Relaxed structures from a DFT study of these cases:
- (1,3-cyclohexadiene)(p-cymene)ruthenium adsorbed on a full inhibitor layer of acetic acid (bound by AcOH → C2H3O2* + ½ H2; 7.6 per nm²) on bare Ru(0001)
- the reaction [C2H3O2]* + Ru(cymene)(chd) → [C2H3O2]Ru(cymene)* + chd (Ru(cymene)(chd) = (1,3-cyclohexadiene)(p-cymene)ruthenium) at a full inhibitor layer of acetic acid (bound by AcOH → C2H3O2* + ½ H2; 7.6 per nm²) on bare Ru(0001)
- the reaction Ru(cymene)(chd) → C16H21Ru* + H* (by C-H scission; Ru(cymene)(chd) = (1,3-cyclohexadiene)(p-cymene)ruthenium) at a full inhibitor layer of acetic acid (bound by AcOH → C2H3O2* + ½ H2; 7.6 per nm²) on bare Ru(0001)
- the reaction Ru(cymene)(chd) → Ru(cymene)* + chd* (Ru(cymene)(chd) = (1,3-cyclohexadiene)(p-cymene)ruthenium) at a full inhibitor layer of acetic acid (bound by AcOH → C2H3O2* + ½ H2; 7.6 per nm²) on bare Ru(0001)
- (1,3-cyclohexadiene)(p-cymene)ruthenium adsorbed on a full inhibitor layer of acetic acid (bound by AcOH → C2H3O2* + ½ H2; 7.6 per nm²), less one molecule per cell, on bare Ru(0001)
- the reaction Ru(cymene)(chd) → C16H21Ru* + H* (by C-H scission; Ru(cymene)(chd) = (1,3-cyclohexadiene)(p-cymene)ruthenium) at a full inhibitor layer of acetic acid (bound by AcOH → C2H3O2* + ½ H2; 7.6 per nm²), less one molecule per cell, on bare Ru(0001)
- the reaction [C2H3O2]* + Ru(cymene)(chd) → [C2H3O2]Ru(cymene)* + chd (Ru(cymene)(chd) = (1,3-cyclohexadiene)(p-cymene)ruthenium) at a full inhibitor layer of acetic acid (bound by AcOH → C2H3O2* + ½ H2; 7.6 per nm²), less one molecule per cell, on bare Ru(0001)
- the reaction Ru(cymene)(chd) → Ru(cymene)* + chd* (Ru(cymene)(chd) = (1,3-cyclohexadiene)(p-cymene)ruthenium) at a full inhibitor layer of acetic acid (bound by AcOH → C2H3O2* + ½ H2; 7.6 per nm²), less one molecule per cell, on bare Ru(0001)

They can include metastable forms and reference structures, such as a clean host or a free molecule. Learned potentials proposed many of the starting structures, and made any amorphous part.

A slab (C38H55O22Ru101), relaxed in r2SCAN+rVV10 with the first 50 atoms held:
216
Lattice="13.485 0 0 -6.7425 11.6784 0 0 0 32.5" pbc="T T F"
Ru 0 1.557 6
Ru 2.697 1.557 6
Ru 5.394 1.557 6
Ru 8.091 1.557 6
Ru 10.788 1.557 6
Ru -1.349 3.893 6
Ru 1.348 3.893 6
Ru 4.045 3.893 6
Ru 6.742 3.893 6
Ru 9.439 3.893 6
Ru -2.697 6.229 6
Ru 0 6.229 6
Ru 2.697 6.229 6
Ru 5.394 6.229 6
Ru 8.091 6.229 6
Ru -4.046 8.564 6
Ru -1.349 8.564 6
Ru 1.348 8.564 6
Ru 4.045 8.564 6
Ru 6.742 8.564 6
Ru -5.394 10.9 6
Ru -2.697 10.9 6
Ru 0 10.9 6
Ru 2.697 10.9 6
Ru 5.394 10.9 6
Ru 1.348 0.779 8.126
Ru 4.045 0.779 8.126
Ru 6.742 0.779 8.126
Ru 9.439 0.779 8.126
Ru 12.136 0.779 8.126
Ru 0 3.114 8.126
Ru 2.697 3.114 8.126
Ru 5.394 3.114 8.126
Ru 8.091 3.114 8.126
Ru 10.788 3.114 8.126
Ru -1.349 5.45 8.126
Ru 1.348 5.45 8.126
Ru 4.045 5.45 8.126
Ru 6.742 5.45 8.126
Ru 9.439 5.45 8.126
Ru -2.697 7.786 8.126
Ru 0 7.786 8.126
Ru 2.697 7.786 8.126
Ru 5.394 7.786 8.126
Ru 8.091 7.786 8.126
Ru -4.046 10.121 8.126
Ru -1.349 10.121 8.126
Ru 1.348 10.121 8.126
Ru 4.045 10.121 8.126
Ru 6.742 10.121 8.126
Ru 0.004 1.562 10.248
Ru -2.704 6.227 10.25
Ru 2.69 6.226 10.249
Ru 5.388 6.226 10.247
Ru -4.046 8.557 10.247
Ru 4.048 8.565 10.244
Ru 6.746 8.562 10.243
Ru -5.394 10.899 10.245
Ru 5.396 10.907 10.242
Ru 2.702 1.553 10.259
Ru 5.399 1.553 10.262
Ru 8.09 1.555 10.26
Ru 10.79 1.56 10.261
Ru -1.349 3.892 10.256
Ru 1.352 3.897 10.255
Ru 4.052 3.889 10.252
Ru 6.747 3.895 10.261
Ru 9.438 3.889 10.268
Ru -0.002 6.23 10.253
Ru 8.088 6.227 10.255
Ru -1.35 8.566 10.258
Ru 1.352 8.567 10.254
Ru -2.699 10.896 10.261
Ru -0.004 10.898 10.263
Ru 2.699 10.902 10.26
Ru 5.429 7.802 12.245
Ru 1.35 0.738 12.289
Ru 6.772 0.748 12.306
Ru 4.065 0.784 12.308
Ru 9.484 0.789 12.31
Ru 12.14 0.775 12.288
Ru 0.036 3.11 12.293
Ru 2.678 3.121 12.291
Ru 5.393 3.083 12.3
Ru 8.095 3.124 12.304
Ru 10.818 3.141 12.309
Ru -1.371 5.445 12.281
Ru 4.047 5.449 12.282
Ru 1.337 5.482 12.302
Ru 6.69 5.489 12.314
Ru 9.393 5.452 12.31
Ru -2.706 7.79 12.293
Ru 0.024 7.775 12.289
Ru 2.74 7.806 12.289
Ru 8.065 7.796 12.271
Ru -4.097 10.114 12.295
Ru -1.378 10.093 12.309
Ru 1.342 10.133 12.3
Ru 4.076 10.092 12.29
Ru 6.73 10.088 12.25
O 12.011 0.74 14.345
O -1.452 5.331 14.33
O 4.145 5.472 14.335
O 0.165 7.641 14.342
O -2.667 7.934 14.348
O 1.322 0.48 14.361
O 6.929 0.55 14.364
O 9.765 0.822 14.38
O 4.18 0.932 14.385
O 5.309 2.878 14.358
O 0.252 3.071 14.355
O 2.49 3.123 14.356
O 8.136 3.314 14.35
O 11.009 3.34 14.397
O 9.128 5.335 14.385
O 6.379 5.644 14.413
O 1.292 5.702 14.376
O 2.999 7.949 14.374
O 4.185 9.849 14.373
O -1.545 9.884 14.372
O -4.407 10.162 14.378
O 1.283 10.272 14.375
C 10.898 0.801 14.935
C 4.766 1.901 14.943
C 1.372 3.044 14.93
C -1.92 4.334 14.94
C 8.572 4.34 14.938
C 0.767 6.703 14.931
C -2.117 8.907 14.932
C 3.632 8.871 14.95
C -4.984 11.132 14.945
C 0.73 11.252 14.945
C 5.237 5.551 14.951
C 10.931 0.825 16.437
C 4.837 1.916 16.443
C 1.381 2.91 16.425
C 8.442 4.335 16.433
C -1.807 4.386 16.433
C 0.837 6.814 16.427
C 3.788 8.798 16.444
C -2.147 8.912 16.432
C -5.2 11.038 16.43
C 0.698 11.269 16.446
C 5.164 5.573 16.452
H 5.879 2.038 16.74
H 2.14 2.19 16.72
H 7.458 3.958 16.699
H -0.763 4.549 16.696
H 1.125 7.831 16.69
H 4.812 9.055 16.716
H -5.213 9.997 16.743
H -6.133 11.535 16.696
H 7.906 0.509 16.804
H 11.89 1.21 16.781
H 10.112 1.43 16.822
H 0.406 2.587 16.779
H 4.272 2.77 16.818
H 9.177 3.646 16.85
H 5.603 4.658 16.845
H -2.379 5.237 16.807
H 8.604 5.326 16.848
H 4.126 5.635 16.771
H 1.552 6.103 16.839
H 5.739 6.413 16.841
H -0.153 6.627 16.845
H 3.533 7.809 16.814
H -2.7 8.053 16.806
H -1.123 8.886 16.808
H -2.609 9.839 16.775
H -0.343 11.266 16.771
H 4.071 11.484 16.807
H 4.438 0.995 16.865
H 11.325 3.473 16.902
H 1.635 3.874 16.872
H 3.125 9.53 16.908
H 1.207 10.401 16.858
H -4.382 11.545 16.948
H 8.48 7.756 17.546
H 7.429 6.626 18.399
C 7.89 7.613 18.456
H 7.092 8.36 18.467
H -0.6 2.947 18.858
H -3.605 9.449 18.975
H -1.946 7.948 19.303
H -0.262 6.14 19.368
C -1.31 5.894 19.501
C -2.28 6.931 19.457
C -3.648 6.672 19.71
C 8.763 7.737 19.71
C -0.66 3.456 19.825
C -1.681 4.552 19.784
C -4.174 9.15 19.859
C 10.425 4.269 19.97
C 9.476 5.313 19.977
H -4.994 9.861 19.974
H 0.33 3.851 20.056
H 10.111 3.256 20.195
H 8.443 5.087 20.222
H -0.917 2.71 20.578
H 8.127 7.53 20.579
H -3.523 9.229 20.732
Ru -2.44 5.888 21.4
H -0.474 7.696 22.308
C -1.362 7.215 22.714
H -2.425 9.062 22.941
H -0.258 5.321 23.137
C -1.204 5.851 23.131
H 8.935 5.502 23.249
C 9.892 6.019 23.226
H -4.436 7.981 23.25
C -2.435 5.198 23.42
C -2.282 8.132 23.497
H 11.007 4.139 23.652
C -3.627 7.44 23.75
H -1.804 8.416 24.444
H -3.875 7.444 24.82

A slab (C38H55O22Ru101), relaxed in r2SCAN+rVV10 with the first 50 atoms held:
216
Lattice="13.485 0 0 -6.7425 11.6784 0 0 0 32.5" pbc="T T F"
Ru 0 1.557 6
Ru 2.697 1.557 6
Ru 5.394 1.557 6
Ru 8.091 1.557 6
Ru 10.788 1.557 6
Ru -1.349 3.893 6
Ru 1.348 3.893 6
Ru 4.045 3.893 6
Ru 6.742 3.893 6
Ru 9.439 3.893 6
Ru -2.697 6.229 6
Ru 0 6.229 6
Ru 2.697 6.229 6
Ru 5.394 6.229 6
Ru 8.091 6.229 6
Ru -4.046 8.564 6
Ru -1.349 8.564 6
Ru 1.348 8.564 6
Ru 4.045 8.564 6
Ru 6.742 8.564 6
Ru -5.394 10.9 6
Ru -2.697 10.9 6
Ru 0 10.9 6
Ru 2.697 10.9 6
Ru 5.394 10.9 6
Ru 1.348 0.779 8.126
Ru 4.045 0.779 8.126
Ru 6.742 0.779 8.126
Ru 9.439 0.779 8.126
Ru 12.136 0.779 8.126
Ru 0 3.114 8.126
Ru 2.697 3.114 8.126
Ru 5.394 3.114 8.126
Ru 8.091 3.114 8.126
Ru 10.788 3.114 8.126
Ru -1.349 5.45 8.126
Ru 1.348 5.45 8.126
Ru 4.045 5.45 8.126
Ru 6.742 5.45 8.126
Ru 9.439 5.45 8.126
Ru -2.697 7.786 8.126
Ru 0 7.786 8.126
Ru 2.697 7.786 8.126
Ru 5.394 7.786 8.126
Ru 8.091 7.786 8.126
Ru -4.046 10.121 8.126
Ru -1.349 10.121 8.126
Ru 1.348 10.121 8.126
Ru 4.045 10.121 8.126
Ru 6.742 10.121 8.126
Ru 0.004 1.562 10.248
Ru -2.704 6.227 10.25
Ru 2.69 6.226 10.249
Ru 5.388 6.226 10.247
Ru -4.046 8.557 10.247
Ru 4.047 8.565 10.243
Ru 6.746 8.562 10.243
Ru -5.395 10.899 10.244
Ru 5.396 10.907 10.241
Ru 2.702 1.554 10.258
Ru 5.399 1.553 10.262
Ru 8.09 1.555 10.26
Ru 10.79 1.561 10.262
Ru -1.349 3.892 10.257
Ru 1.351 3.898 10.255
Ru 4.052 3.889 10.252
Ru 6.747 3.895 10.262
Ru 9.438 3.889 10.268
Ru -0.002 6.231 10.254
Ru 8.087 6.227 10.255
Ru -1.35 8.566 10.258
Ru 1.352 8.567 10.254
Ru -2.699 10.896 10.261
Ru -0.004 10.898 10.263
Ru 2.699 10.903 10.26
Ru 5.429 7.802 12.245
Ru 1.35 0.738 12.288
Ru 6.772 0.748 12.307
Ru 4.065 0.784 12.307
Ru 9.484 0.79 12.311
Ru 12.14 0.775 12.287
Ru 0.036 3.111 12.293
Ru 2.678 3.121 12.29
Ru 5.393 3.083 12.301
Ru 8.095 3.125 12.306
Ru 10.818 3.141 12.311
Ru -1.372 5.445 12.282
Ru 4.046 5.449 12.281
Ru 1.338 5.482 12.302
Ru 6.689 5.489 12.315
Ru 9.393 5.452 12.31
Ru -2.706 7.79 12.293
Ru 0.024 7.775 12.289
Ru 2.74 7.806 12.29
Ru 8.065 7.795 12.271
Ru -4.097 10.115 12.295
Ru -1.378 10.093 12.309
Ru 1.342 10.133 12.3
Ru 4.076 10.093 12.29
Ru 6.73 10.088 12.25
O 12.013 0.74 14.343
O -1.451 5.332 14.333
O 4.141 5.471 14.333
O 0.167 7.641 14.343
O -2.666 7.935 14.347
O 1.321 0.481 14.359
O 6.93 0.55 14.364
O 9.767 0.822 14.382
O 4.18 0.929 14.384
O 5.309 2.875 14.359
O 0.252 3.071 14.355
O 2.491 3.122 14.355
O 8.136 3.317 14.353
O 11.01 3.341 14.4
O 9.13 5.338 14.384
O 6.375 5.644 14.415
O 1.292 5.701 14.375
O 3.001 7.948 14.374
O 4.187 9.848 14.372
O -1.543 9.884 14.371
O -4.406 10.163 14.378
O 1.285 10.272 14.375
C 10.901 0.8 14.936
C 4.767 1.896 14.943
C 1.373 3.042 14.929
C -1.921 4.336 14.944
C 8.579 4.341 14.939
C 0.767 6.701 14.932
C -2.114 8.907 14.931
C 3.636 8.869 14.949
C -4.982 11.134 14.944
C 0.733 11.253 14.945
C 5.233 5.547 14.95
C 10.941 0.82 16.437
C 4.842 1.904 16.443
C 1.383 2.903 16.424
C 8.462 4.334 16.435
C -1.807 4.391 16.438
C 0.837 6.81 16.429
C 3.795 8.795 16.444
C -2.137 8.909 16.43
C -5.188 11.045 16.43
C 0.704 11.271 16.446
C 5.153 5.555 16.451
H 5.88 2.051 16.74
H 2.128 2.166 16.713
H 7.442 4.069 16.703
H -0.761 4.541 16.698
H 1.134 7.825 16.693
H 4.823 9.044 16.712
H -5.24 10.003 16.739
H -6.095 11.579 16.71
H 7.897 0.52 16.802
H 11.886 1.24 16.776
H 10.102 1.391 16.832
H 0.403 2.597 16.779
H 4.255 2.741 16.824
H 9.116 3.559 16.837
H 5.536 4.61 16.832
H -2.366 5.252 16.809
H 4.118 5.665 16.765
H 1.545 6.093 16.841
H -0.155 6.631 16.846
H 3.534 7.809 16.814
H -2.683 8.047 16.806
H -1.112 8.888 16.802
H -2.604 9.833 16.777
H -0.335 11.251 16.773
H 4.125 11.473 16.802
H 4.465 0.972 16.859
H 11.311 3.484 16.91
H 1.658 3.86 16.875
H 8.732 5.296 16.86
H 5.77 6.357 16.857
H 3.141 9.533 16.91
H 1.229 10.413 16.859
H -4.342 11.512 16.941
H 8.489 7.758 17.481
H 7.477 6.595 18.334
C 7.897 7.6 18.387
H 7.07 8.314 18.382
H -0.397 3.173 18.871
H -3.671 9.517 18.912
H -1.966 8.088 19.303
H -0.219 6.336 19.462
C -2.267 7.061 19.461
C -1.262 6.052 19.555
C 8.749 7.772 19.648
C -3.625 6.744 19.669
C -1.59 4.695 19.798
C -4.243 9.206 19.789
C -0.53 3.638 19.853
C 9.536 5.378 19.948
H -5.092 9.886 19.882
C 10.527 4.37 19.985
H 10.244 3.347 20.207
H 0.43 4.061 20.151
H 8.505 5.12 20.166
H 8.112 7.548 20.512
H -0.795 2.853 20.561
H -3.611 9.32 20.672
Ru -2.439 6.015 21.408
H -0.189 7.392 22.418
C -1.19 7.141 22.763
H -1.869 9.168 22.753
H 8.773 6.205 23.077
C -3.664 6.494 23.123
H -4.076 8.591 23.077
C -1.375 5.802 23.237
H -0.574 5.078 23.341
C -2.74 5.445 23.436
C -1.946 8.29 23.401
C -3.415 7.905 23.615
H 10.451 4.435 23.698
H -1.472 8.57 24.351
H -3.691 7.987 24.675

A slab (C38H55O22Ru101), relaxed in r2SCAN+rVV10 with the first 50 atoms held:
216
Lattice="13.485 0 0 -6.7425 11.6784 0 0 0 32.5" pbc="T T F"
Ru 0 1.557 6
Ru 2.697 1.557 6
Ru 5.394 1.557 6
Ru 8.091 1.557 6
Ru 10.788 1.557 6
Ru -1.349 3.893 6
Ru 1.348 3.893 6
Ru 4.045 3.893 6
Ru 6.742 3.893 6
Ru 9.439 3.893 6
Ru -2.697 6.229 6
Ru 0 6.229 6
Ru 2.697 6.229 6
Ru 5.394 6.229 6
Ru 8.091 6.229 6
Ru -4.046 8.564 6
Ru -1.349 8.564 6
Ru 1.348 8.564 6
Ru 4.045 8.564 6
Ru 6.742 8.564 6
Ru -5.394 10.9 6
Ru -2.697 10.9 6
Ru 0 10.9 6
Ru 2.697 10.9 6
Ru 5.394 10.9 6
Ru 1.348 0.779 8.126
Ru 4.045 0.779 8.126
Ru 6.742 0.779 8.126
Ru 9.439 0.779 8.126
Ru 12.136 0.779 8.126
Ru 0 3.114 8.126
Ru 2.697 3.114 8.126
Ru 5.394 3.114 8.126
Ru 8.091 3.114 8.126
Ru 10.788 3.114 8.126
Ru -1.349 5.45 8.126
Ru 1.348 5.45 8.126
Ru 4.045 5.45 8.126
Ru 6.742 5.45 8.126
Ru 9.439 5.45 8.126
Ru -2.697 7.786 8.126
Ru 0 7.786 8.126
Ru 2.697 7.786 8.126
Ru 5.394 7.786 8.126
Ru 8.091 7.786 8.126
Ru -4.046 10.121 8.126
Ru -1.349 10.121 8.126
Ru 1.348 10.121 8.126
Ru 4.045 10.121 8.126
Ru 6.742 10.121 8.126
Ru 0.006 1.563 10.248
Ru 5.4 1.554 10.249
Ru 8.094 1.553 10.243
Ru 1.35 3.895 10.25
Ru 4.048 3.89 10.24
Ru 2.687 6.225 10.234
Ru 1.347 8.564 10.247
Ru 4.048 8.566 10.247
Ru 6.759 8.558 10.234
Ru 2.7 1.552 10.256
Ru 10.797 1.561 10.254
Ru -1.346 3.897 10.255
Ru 6.748 3.9 10.252
Ru 9.442 3.891 10.254
Ru -2.71 6.229 10.27
Ru -0.009 6.23 10.25
Ru 5.396 6.226 10.251
Ru 8.093 6.235 10.283
Ru -4.052 8.55 10.275
Ru -1.353 8.564 10.252
Ru -5.396 10.898 10.258
Ru -2.698 10.897 10.255
Ru -0.003 10.894 10.25
Ru 2.701 10.899 10.253
Ru 5.396 10.907 10.251
Ru 6.779 0.747 12.28
Ru 1.351 0.751 12.292
Ru 4.082 0.796 12.293
Ru 9.491 0.787 12.289
Ru 12.147 0.776 12.285
Ru 0.041 3.112 12.294
Ru 2.685 3.121 12.283
Ru 5.394 3.093 12.275
Ru 8.091 3.099 12.272
Ru 10.83 3.137 12.3
Ru -1.363 5.439 12.293
Ru 1.336 5.48 12.284
Ru 4.036 5.452 12.252
Ru 6.678 5.456 12.329
Ru -2.663 7.82 12.341
Ru 0.024 7.771 12.291
Ru 2.728 7.801 12.266
Ru 5.417 7.788 12.255
Ru -1.36 10.104 12.293
Ru 1.342 10.135 12.289
Ru 4.053 10.096 12.289
Ru 6.736 10.088 12.279
Ru -4.061 10.155 12.302
Ru 9.385 5.385 12.359
Ru 7.981 7.861 12.396
H 9.354 7.031 13.152
H 6.517 9.629 14.238
O 6.965 0.588 14.33
O 12.028 0.723 14.338
O 9.783 0.842 14.344
O 5.346 2.915 14.327
O 2.525 3.146 14.35
O 8.095 3.088 14.314
O 4.083 5.479 14.281
O 1.293 5.671 14.341
O 2.936 7.933 14.318
C 6.897 8.556 14.27
O 1.408 0.58 14.377
O 4.264 0.96 14.367
O 0.284 3.09 14.359
O 11.067 3.294 14.387
O 9.154 5.052 14.423
O -1.458 5.317 14.35
O 6.315 5.446 14.448
O 0.206 7.629 14.358
O -2.479 8.011 14.392
H 5.941 7.971 14.352
O 4.048 9.875 14.383
O -1.401 9.973 14.359
O 1.305 10.308 14.362
O -4.082 10.411 14.363
C 10.91 0.835 14.912
C 4.879 1.908 14.922
C 1.407 3.105 14.929
C 8.579 4.061 14.945
C -1.926 4.312 14.947
C 5.152 5.383 14.936
C 0.787 6.666 14.925
C 3.437 8.915 14.929
C 0.818 11.329 14.922
C -4.62 11.392 14.949
C -1.939 9.001 14.951
H 9.163 7.136 15.262
H -5.174 9.295 15.644
C 7.577 8.504 15.692
H 7.719 6.364 15.882
C 8.35 7.239 15.969
C 10.923 0.942 16.402
C 5.099 1.852 16.408
C 1.413 3.104 16.431
C 8.436 3.988 16.439
C -1.888 4.371 16.447
C 4.922 5.233 16.413
C 0.866 6.684 16.424
C 3.293 8.895 16.415
C -1.925 9.005 16.448
C 0.946 11.434 16.414
C -4.402 11.512 16.427
H 4.136 4.492 16.55
H 6.601 10.97 16.546
H 3.348 0.212 16.571
H 2.241 9.039 16.646
H 5.235 0.821 16.726
H 7.563 0.788 16.727
H 11.874 1.351 16.738
H 10.092 1.551 16.745
H 5.981 2.433 16.66
H 7.374 4.044 16.665
H 1.804 6.236 16.75
H 1.918 11.071 16.729
H 0.558 2.549 16.813
H 2.334 2.674 16.809
H 8.784 3.016 16.785
H 1.35 4.136 16.777
H -0.856 4.255 16.769
H -2.242 5.35 16.771
H 0.031 6.114 16.829
H 4.555 6.18 16.807
H 0.794 7.699 16.8
H 3.588 7.926 16.81
H -2.67 8.311 16.828
H -0.94 8.685 16.786
H -2.106 10.011 16.823
H 4.064 11.623 16.82
H 1.632 0.521 16.878
H 4.245 2.271 16.94
H 11.005 3.584 16.899
C 6.673 8.83 16.88
H 3.886 9.667 16.884
H -4.477 10.549 16.927
H 0.179 10.817 16.888
H 8.957 4.789 16.95
H 5.812 4.951 16.965
H 8.77 7.282 16.98
C 6.324 10.164 17.216
H 6.656 6.824 17.681
C 6.303 7.833 17.821
C 5.581 10.465 18.391
H -3.348 9.27 18.58
H 5.368 11.497 18.643
C 5.487 8.11 18.959
Ru 7.321 9.336 19.061
C 5.115 9.437 19.258
C -4.055 9.305 19.398
H -4.328 11.489 19.422
H 9.115 7.189 19.548
H 5.203 7.307 19.628
C -4.6 10.536 19.864
C -4.622 8.143 20.01
H 3.224 9.785 20.198
C 4.286 9.765 20.461
C -5.611 10.37 20.865
H 4.548 10.745 20.862
H -6.188 11.261 21.111
H 4.425 9.023 21.248
C 8.676 8.091 21.514
H 8.017 7.255 21.763
H -3.848 7.879 22.002
C -5.398 9.414 22.021
H 7.129 9.241 22.52
H -4.743 9.873 22.773

A slab (C32H47O22Ru101), relaxed in r2SCAN+rVV10 with the first 50 atoms held:
202
Lattice="13.485 0 0 -6.7425 11.6784 0 0 0 32.5" pbc="T T F"
Ru 0 1.557 6
Ru 2.697 1.557 6
Ru 5.394 1.557 6
Ru 8.091 1.557 6
Ru 10.788 1.557 6
Ru -1.349 3.893 6
Ru 1.348 3.893 6
Ru 4.045 3.893 6
Ru 6.742 3.893 6
Ru 9.439 3.893 6
Ru -2.697 6.229 6
Ru 0 6.229 6
Ru 2.697 6.229 6
Ru 5.394 6.229 6
Ru 8.091 6.229 6
Ru -4.046 8.564 6
Ru -1.349 8.564 6
Ru 1.348 8.564 6
Ru 4.045 8.564 6
Ru 6.742 8.564 6
Ru -5.394 10.9 6
Ru -2.697 10.9 6
Ru 0 10.9 6
Ru 2.697 10.9 6
Ru 5.394 10.9 6
Ru 1.348 0.779 8.126
Ru 4.045 0.779 8.126
Ru 6.742 0.779 8.126
Ru 9.439 0.779 8.126
Ru 12.136 0.779 8.126
Ru 0 3.114 8.126
Ru 2.697 3.114 8.126
Ru 5.394 3.114 8.126
Ru 8.091 3.114 8.126
Ru 10.788 3.114 8.126
Ru -1.349 5.45 8.126
Ru 1.348 5.45 8.126
Ru 4.045 5.45 8.126
Ru 6.742 5.45 8.126
Ru 9.439 5.45 8.126
Ru -2.697 7.786 8.126
Ru 0 7.786 8.126
Ru 2.697 7.786 8.126
Ru 5.394 7.786 8.126
Ru 8.091 7.786 8.126
Ru -4.046 10.121 8.126
Ru -1.349 10.121 8.126
Ru 1.348 10.121 8.126
Ru 4.045 10.121 8.126
Ru 6.742 10.121 8.126
Ru 0.005 1.562 10.246
Ru 5.388 6.223 10.246
Ru -4.044 8.557 10.245
Ru 4.047 8.565 10.243
Ru 6.747 8.563 10.244
Ru -5.394 10.899 10.244
Ru 5.396 10.907 10.24
Ru 2.702 1.554 10.26
Ru 5.4 1.552 10.261
Ru 8.092 1.556 10.269
Ru 10.789 1.561 10.26
Ru -1.35 3.892 10.256
Ru 1.351 3.897 10.255
Ru 4.051 3.89 10.254
Ru 6.746 3.896 10.261
Ru 9.44 3.891 10.27
Ru -2.706 6.223 10.254
Ru -0.003 6.232 10.256
Ru 2.691 6.226 10.25
Ru 8.088 6.225 10.25
Ru -1.347 8.567 10.259
Ru 1.352 8.568 10.257
Ru -2.698 10.895 10.26
Ru -0.003 10.901 10.265
Ru 2.697 10.905 10.262
Ru 5.425 7.801 12.243
Ru 6.728 10.091 12.249
Ru 1.35 0.737 12.29
Ru 4.065 0.782 12.305
Ru 6.774 0.753 12.309
Ru 9.489 0.792 12.317
Ru 12.141 0.777 12.282
Ru 0.033 3.11 12.291
Ru 2.672 3.121 12.295
Ru 5.386 3.081 12.298
Ru 8.092 3.112 12.303
Ru 10.813 3.144 12.307
Ru -1.367 5.443 12.288
Ru 4.046 5.45 12.29
Ru 1.338 5.481 12.298
Ru 6.691 5.487 12.301
Ru 9.388 5.453 12.316
Ru -2.696 7.794 12.287
Ru 0.027 7.775 12.296
Ru 2.741 7.806 12.292
Ru 8.068 7.793 12.268
Ru -4.096 10.113 12.29
Ru -1.376 10.094 12.313
Ru 1.341 10.137 12.305
Ru 4.074 10.091 12.287
H 7.472 3.529 14.216
O 12.031 0.724 14.334
O -1.453 5.332 14.347
O -2.653 7.941 14.33
O 1.322 0.466 14.363
O 6.944 0.581 14.373
O 9.788 0.808 14.401
O 4.168 0.921 14.38
O 5.275 2.876 14.357
O 0.228 3.066 14.35
O 2.466 3.111 14.362
O 10.98 3.357 14.381
O 4.162 5.479 14.355
O 9.155 5.621 14.379
O 1.299 5.688 14.359
O 6.389 5.699 14.366
O 0.178 7.63 14.354
O 2.995 7.951 14.376
O 4.186 9.847 14.364
O -1.546 9.894 14.379
O -4.41 10.147 14.362
O 1.27 10.286 14.382
C 10.929 0.744 14.943
C 4.729 1.898 14.945
C 1.345 3.035 14.933
C -1.987 4.363 14.945
C 5.266 5.581 14.947
C 0.781 6.685 14.931
C -2.13 8.917 14.931
C -4.982 11.115 14.941
H 8.979 2.875 14.996
C 3.627 8.876 14.951
C 0.724 11.266 14.955
C 8.14 3.56 15.108
C 8.612 4.967 15.309
H 7.51 3.232 15.934
C 11.007 0.702 16.44
C 4.774 1.933 16.441
C 1.335 2.913 16.429
C -2.015 4.429 16.444
C 5.267 5.601 16.444
C 0.875 6.753 16.427
C 3.785 8.82 16.444
C -2.2 8.906 16.429
C -5.179 11.008 16.426
O 8.523 5.494 16.467
C 0.658 11.269 16.453
H 0.974 7.791 16.74
H 4.84 8.94 16.695
H -5.203 9.961 16.726
H -0.387 11.162 16.746
H -6.094 11.522 16.714
H 4.914 11.558 16.74
H 7.759 0.548 16.834
H 11.459 1.632 16.79
H 5.807 2.034 16.773
H 2.151 2.275 16.756
H 0.386 2.498 16.764
H 4.239 2.817 16.788
H -1.028 4.167 16.829
H 5.825 4.742 16.828
H -2.254 5.445 16.756
H 4.246 5.581 16.818
H 1.725 6.17 16.778
H 5.791 6.489 16.801
H 3.41 7.884 16.845
H -2.93 8.171 16.764
H -1.215 8.647 16.823
H -2.46 9.899 16.794
H 10.024 0.583 16.887
H 4.335 1.036 16.873
H 10.731 3.743 16.857
H 1.477 3.903 16.87
H -0.042 6.348 16.86
H 3.247 9.656 16.893
H 1.233 10.448 16.875
H -4.341 11.493 16.932
H 9.105 2.092 18.278
Ru 8.444 4.81 18.376
H 3.928 4.141 18.532
H 6.731 1.428 18.936
C 8.508 2.782 18.872
C 7.11 2.426 19.144
H 11.211 3.029 19.227
C 3.959 4.194 19.62
C 6.352 3.38 19.722
C 9.236 3.587 19.842
H 4.631 2.175 19.862
H 4.238 5.213 19.898
H 2.952 4.01 20
C 7.074 4.646 19.969
C 10.698 3.416 20.11
C 4.941 3.172 20.198
H 6.491 5.511 20.275
H -2.318 4.359 20.394
C 8.437 4.585 20.451
H 10.859 2.699 20.923
H 8.857 5.329 21.118
C 4.892 3.2 21.73
H 3.877 3.012 22.087
H 5.206 4.176 22.107
H 5.556 2.447 22.158
